Relaxed crystal structures

SrCaMn2O6 (Pmn21), relaxed in r2SCAN+U:
{"group": "Pmn2_1", "cell": {"a": 7.518, "b": 5.318, "c": 5.336}, "sites": [["Ca", "2a", 0, 0.7761, 0.997], ["Sr", "2a", 0, 0.2608, 0.5034], ["Mn", "4b", 0.2501, 0.7482, 0.5018], ["O", "2a", 0, 0.2422, 0.0436], ["O", "2a", 0, 0.7473, 0.4419], ["O", "4b", 0.2276, 0.0174, 0.7358], ["O", "4b", 0.2807, 0.4715, 0.2819]]}

SrCaMn2O6 (Pmn21), relaxed in r2SCAN:
{"group": "Pmn2_1", "cell": {"a": 7.503, "b": 5.308, "c": 5.326}, "sites": [["Ca", "2a", 0, 0.7739, 0.997], ["Sr", "2a", 0, 0.2597, 0.5028], ["Mn", "4b", 0.2501, 0.7483, 0.5013], ["O", "2a", 0, 0.2435, 0.0411], ["O", "2a", 0, 0.7477, 0.4438], ["O", "4b", 0.2286, 0.0158, 0.7371], ["O", "4b", 0.2794, 0.4733, 0.2797]]}

SrCdMn2O6 (Pmn21), relaxed in r2SCAN+U:
{"group": "Pmn2_1", "cell": {"a": 7.485, "b": 5.337, "c": 5.33}, "sites": [["Cd", "2a", 0, 0.7716, 0.997], ["Sr", "2a", 0, 0.261, 0.5093], ["Mn", "4b", 0.2513, 0.7497, 0.505], ["O", "2a", 0, 0.2386, 0.0596], ["O", "2a", 0, 0.7455, 0.42], ["O", "4b", 0.2151, 0.0064, 0.7522], ["O", "4b", 0.2899, 0.4723, 0.2882]]}

SrMgMn2O6 (Pmn21), relaxed in r2SCAN+U:
{"group": "Pmn2_1", "cell": {"a": 7.387, "b": 5.318, "c": 5.218}, "sites": [["Mg", "2a", 0, 0.8046, 0.997], ["Sr", "2a", 0, 0.2705, 0.5304], ["Mn", "4b", 0.2499, 0.7483, 0.523], ["O", "2a", 0, 0.21, 0.0868], ["O", "2a", 0, 0.7397, 0.4045], ["O", "4b", 0.2037, 0.0032, 0.7725], ["O", "4b", 0.3035, 0.4573, 0.3263]]}

SrCaMn2O6 (P21/m), relaxed in r2SCAN+U:
{"group": "P2_1/m", "cell": {"a": 5.317, "b": 7.527, "c": 5.33, "beta": 90}, "sites": [["Ca", "2e", 0.018, 0.25, 1.0021], ["Sr", "2e", 0.5125, 0.25, 0.5046], ["Mn", "2c", 0, 0, 0.5], ["Mn", "2b", 0.5, 0, 0], ["O", "2e", 0.472, 0.25, 0.0374], ["O", "2e", 1.0162, 0.25, 0.4477], ["O", "4f", 0.2707, 0.013, 0.7291], ["O", "4f", 0.2212, 0.9677, 0.2213]]}

SrMnSi2O6 (Imm2), relaxed in r2SCAN+U:
{"group": "Imm2", "cell": {"a": 5.113, "b": 7.141, "c": 5.08}, "sites": [["Sr", "2a", 0, 0, 0], ["Mn", "2b", 0, 0.5, 0.0143], ["Si", "4d", 0, 0.2483, 0.5012], ["O", "2a", 0, 0, 0.4655], ["O", "2b", 0, 0.5, 0.5761], ["O", "8e", 0.2376, 0.2795, 0.2366]]}

SrCaMn2O6 (Pmc21), relaxed in r2SCAN+U:
{"group": "Pmc2_1", "cell": {"a": 7.527, "b": 5.333, "c": 5.313}, "sites": [["Ca", "2a", 0, 0.7484, 0.025], ["Sr", "2b", 0.5, 0.7531, 0.988], ["Mn", "4c", 0.2453, 0.2489, 0.0028], ["O", "2a", 0, 0.8091, 0.4924], ["O", "2b", 0.5, 0.71, 0.5012], ["O", "4c", 0.2159, 0.4754, 0.2756], ["O", "4c", 0.2673, 0.0238, 0.7274]]}

SrCaMn2O6 (I-42m), relaxed in r2SCAN+U:
{"group": "I-42m", "cell": {"a": 5.288, "c": 7.616}, "sites": [["Ca", "2a", 0, 0, 0], ["Sr", "2b", 0, 0, 0.5], ["Mn", "4d", 0, 0.5, 0.25], ["O", "4c", 0, 0.5, 0], ["O", "8i", 0.2105, 0.2105, 0.2415]]}

SrCaMn2O6 (Pmn21), relaxed in PBEsol:
{"group": "Pmn2_1", "cell": {"a": 7.458, "b": 5.277, "c": 5.295}, "sites": [["Ca", "2a", 0, 0.7769, 0.997], ["Sr", "2a", 0, 0.2617, 0.5036], ["Mn", "4b", 0.2501, 0.7483, 0.5022], ["O", "2a", 0, 0.2432, 0.043], ["O", "2a", 0, 0.7478, 0.4419], ["O", "4b", 0.2278, 0.0173, 0.736], ["O", "4b", 0.2806, 0.4711, 0.2823]]}
